Relaxed structures: Pa-3 RuS2(100) on P42/nmc ZrO2(001)

2 cells of RuS2(100) on 5 of ZrO2(001), with [01-1] along [120]; the film is strained by +1.2% and +1.2% in the plane and −0.3% along its normal. The learned potential PET-MAD placed the film on the substrate, for up to three pairs of terminations. DFT then relaxed up to 6 Å on each side of the interface, with the rest of the substrate held and the rest of the film rigid, and the same atoms of each slab alone.

The interface (70 O, 32 Ru, 64 S and 35 Zr atoms), relaxed in r2SCAN+rVV10:
201
Lattice="3.5958 7.1917 0 -7.1917 3.5958 0 0 0 53.76" pbc="T T F"
O -5.412 3.603 6.958
O -1.817 3.603 6.958
O 1.779 3.603 6.958
O -1.817 7.199 6.958
O 1.779 7.199 6.958
Zr -1.815 1.804 7.906
Zr -5.41 5.4 7.906
Zr -1.815 5.4 7.906
Zr 1.781 5.4 7.906
Zr -1.815 8.995 7.906
O -3.612 1.808 8.843
O -0.016 1.808 8.843
O -3.612 5.404 8.843
O -0.016 5.404 8.843
O -3.612 9 8.843
O -5.41 3.605 9.575
O -1.815 3.605 9.575
O 1.781 3.605 9.575
O -1.815 7.201 9.575
O 1.781 7.201 9.575
Zr -3.615 3.597 10.546
Zr -0.019 3.597 10.546
Zr -3.615 7.193 10.546
Zr -0.019 7.193 10.546
Zr 3.577 7.193 10.546
O -0.006 1.799 11.551
O -3.602 5.395 11.551
O -0.006 5.395 11.551
O -3.602 8.991 11.551
O -0.006 8.991 11.551
O -5.395 3.596 12.155
O -1.799 3.596 12.155
O 1.796 3.596 12.155
O -1.8 7.192 12.155
O 1.796 7.192 12.155
Zr -1.798 1.798 13.165
Zr -5.394 5.394 13.165
Zr -1.798 5.394 13.165
Zr 1.798 5.394 13.165
Zr -1.798 8.99 13.165
O -3.596 1.798 14.206
O 0 1.798 14.206
O -3.596 5.394 14.206
O 0 5.394 14.206
O -3.596 8.99 14.206
O -5.394 3.596 14.725
O -1.798 3.596 14.725
O 1.798 3.596 14.725
O -1.798 7.192 14.725
O 1.798 7.192 14.725
Zr 0 0 15.765
Zr -3.596 3.596 15.765
Zr 0 3.596 15.765
Zr -3.596 7.192 15.765
Zr 0 7.192 15.765
O -3.596 1.798 16.807
O 0 1.798 16.807
O -3.596 5.394 16.807
O 0 5.394 16.807
O -3.596 8.99 16.807
O -5.394 3.596 17.325
O -1.798 3.596 17.325
O 1.798 3.596 17.325
O -1.798 7.192 17.325
O 1.798 7.192 17.325
Zr -1.798 1.798 18.366
Zr -5.394 5.394 18.366
Zr -1.798 5.394 18.366
Zr 1.798 5.394 18.366
Zr -1.798 8.99 18.366
O 0.013 1.778 19.449
O -3.591 1.861 19.376
O -3.598 5.467 19.406
O -0.011 5.503 19.371
O -3.602 8.993 19.405
O 1.749 3.629 19.83
O 1.811 7.219 19.825
O -5.347 3.648 20.025
O -1.758 3.616 20.004
O -1.786 7.255 20.015
Zr -3.669 7.205 20.846
Zr 3.55 7.211 20.907
Zr 0.042 7.061 20.962
Zr 0.037 3.399 21.08
Zr -3.556 3.594 21.052
O -3.46 1.763 21.968
O 0.139 5.227 21.971
O -3.232 5.475 21.981
O -3.258 9.054 21.964
O 0.013 1.645 22.139
O 1.804 7.042 22.271
O -5.258 7.06 22.299
O -1.601 3.473 22.73
O -4.965 3.7 22.86
O -1.167 7.069 22.897
Zr -1.875 1.54 23.489
Zr 2.163 5.363 23.515
Zr -4.56 5.594 23.6
Zr -1.691 8.874 23.576
Zr -1.147 5.181 23.733
O -3.564 7.709 24.025
O 0.692 4.519 24.529
O -3.522 1.939 24.603
O 2.472 7.158 24.626
O -2.95 5.215 24.675
S -5.835 4.929 26.005
S -1.05 3.405 26.109
S -0.475 6.676 26.106
S -2.676 9.026 26.129
Ru 1.237 3.565 26.66
Ru -2.28 5.302 26.697
Ru 3.117 7.152 26.685
Ru -0.484 8.913 26.728
S -3.616 7.272 27.179
S -1.808 1.814 27.293
S -4.166 4.055 27.254
S 1.203 5.862 27.256
S 0.917 2.793 28.784
S -1.494 5.006 28.817
S -0.911 8.208 28.826
S -3.296 10.413 28.806
Ru -1.394 2.701 29.447
Ru -4.992 4.509 29.422
Ru 0.4 6.304 29.438
Ru -3.2 8.112 29.421
S -3.682 2.625 30.076
S 1.71 4.423 30.052
S -3.108 5.82 30.055
S 2.287 7.609 30.071
S -0.994 3.525 31.611
S -5.799 4.914 31.607
S -0.405 6.712 31.607
S -2.792 8.919 31.611
Ru 1.301 3.614 32.231
Ru -2.291 5.413 32.23
Ru 3.103 7.211 32.23
Ru -0.497 9.007 32.231
S -1.798 1.907 32.856
S -4.18 4.112 32.852
S 1.214 5.91 32.852
S -3.596 7.301 32.856
S 0.899 2.804 34.407
S -1.483 5.013 34.409
S -0.899 8.198 34.407
S -3.281 10.406 34.409
Ru -1.397 2.718 35.033
Ru -4.991 4.513 35.032
Ru 0.403 6.311 35.032
Ru -3.195 8.112 35.033
S -3.69 2.623 35.654
S 1.704 4.421 35.654
S -3.103 5.815 35.654
S 2.291 7.613 35.654
S -0.994 3.525 37.213
S -5.799 4.914 37.208
S -0.405 6.712 37.208
S -2.792 8.919 37.213
Ru 1.301 3.614 37.833
Ru -2.291 5.413 37.832
Ru 3.103 7.211 37.832
Ru -0.497 9.007 37.833
S -1.798 1.907 38.457
S -4.18 4.112 38.453
S 1.214 5.91 38.453
S -3.596 7.301 38.457
S 0.899 2.804 40.009
S -1.483 5.013 40.011
S -0.899 8.198 40.009
S -3.281 10.406 40.011
Ru -1.397 2.718 40.634
Ru -4.991 4.513 40.633
Ru 0.403 6.311 40.633
Ru -3.195 8.112 40.634
S -3.69 2.623 41.255
S 1.704 4.421 41.255
S -3.103 5.815 41.255
S 2.291 7.613 41.255
S -0.983 3.528 42.806
S -5.811 4.915 42.804
S -0.417 6.713 42.804
S -2.781 8.922 42.806
Ru 1.311 3.616 43.434
Ru -2.307 5.407 43.433
Ru 3.087 7.204 43.433
Ru -0.487 9.01 43.434
S -1.79 1.885 44.056
S -4.181 4.087 44.056
S 1.213 5.885 44.056
S -3.588 7.279 44.056
S 0.916 2.731 45.643
S -1.464 4.936 45.642
S -0.882 8.125 45.643
S -3.262 10.329 45.642
Ru -1.409 2.595 46.113
Ru -4.918 4.42 46.114
Ru 0.476 6.218 46.114
Ru -3.207 7.989 46.113
S -3.658 2.582 46.793
S 1.736 4.379 46.793
S -3.107 5.761 46.793
S 2.287 7.559 46.793

The strained slab of Pa-3 RuS2(100) alone (32 Ru and 64 S atoms), relaxed in r2SCAN+rVV10:
96
Lattice="3.5958 7.1917 0 -7.1917 3.5958 0 0 0 34.56" pbc="T T F"
S -0.959 3.518 6.909
S -5.802 4.899 6.91
S -0.408 6.697 6.91
S -2.757 8.911 6.909
Ru 1.295 3.508 7.591
Ru -2.206 5.338 7.59
Ru 3.188 7.136 7.59
Ru -0.503 8.902 7.591
S -1.773 1.858 8.08
S -4.155 4.06 8.08
S 1.239 5.857 8.08
S -3.571 7.252 8.08
S 0.903 2.807 9.653
S -1.472 5.012 9.652
S -0.895 8.2 9.654
S -3.27 10.405 9.652
Ru -1.392 2.723 10.284
Ru -4.98 4.522 10.283
Ru 0.414 6.32 10.283
Ru -3.19 8.116 10.284
S -3.675 2.64 10.917
S 1.719 4.438 10.917
S -3.103 5.827 10.916
S 2.29 7.625 10.916
S -0.989 3.54 12.461
S -5.794 4.929 12.456
S -0.4 6.727 12.456
S -2.787 8.934 12.461
Ru 1.307 3.629 13.081
Ru -2.286 5.429 13.08
Ru 3.108 7.227 13.08
Ru -0.491 9.022 13.081
S -1.793 1.922 13.705
S -4.175 4.128 13.701
S 1.219 5.925 13.701
S -3.591 7.316 13.705
S 0.904 2.819 15.257
S -1.478 5.028 15.259
S -0.893 8.213 15.257
S -3.276 10.421 15.259
Ru -1.391 2.734 15.882
Ru -4.986 4.528 15.881
Ru 0.408 6.326 15.881
Ru -3.189 8.127 15.882
S -3.684 2.638 16.503
S 1.71 4.436 16.503
S -3.098 5.831 16.503
S 2.296 7.628 16.503
S -0.989 3.54 18.062
S -5.794 4.929 18.057
S -0.4 6.727 18.057
S -2.787 8.934 18.062
Ru 1.307 3.629 18.682
Ru -2.286 5.429 18.681
Ru 3.108 7.227 18.681
Ru -0.491 9.022 18.682
S -1.793 1.922 19.307
S -4.175 4.128 19.303
S 1.219 5.925 19.303
S -3.591 7.316 19.307
S 0.904 2.819 20.858
S -1.478 5.028 20.86
S -0.893 8.213 20.858
S -3.276 10.421 20.86
Ru -1.391 2.734 21.484
Ru -4.986 4.528 21.483
Ru 0.408 6.326 21.483
Ru -3.189 8.127 21.484
S -3.684 2.638 22.105
S 1.71 4.436 22.105
S -3.098 5.831 22.105
S 2.296 7.628 22.105
S -0.978 3.544 23.655
S -5.805 4.931 23.654
S -0.412 6.728 23.654
S -2.776 8.937 23.655
Ru 1.316 3.631 24.284
Ru -2.302 5.422 24.283
Ru 3.092 7.22 24.283
Ru -0.482 9.025 24.284
S -1.785 1.9 24.906
S -4.175 4.102 24.906
S 1.218 5.9 24.906
S -3.583 7.294 24.906
S 0.921 2.746 26.492
S -1.459 4.951 26.492
S -0.876 8.14 26.492
S -3.257 10.345 26.492
Ru -1.404 2.61 26.963
Ru -4.912 4.435 26.963
Ru 0.481 6.233 26.963
Ru -3.202 8.004 26.963
S -3.653 2.597 27.642
S 1.741 4.395 27.642
S -3.101 5.776 27.643
S 2.293 7.574 27.643
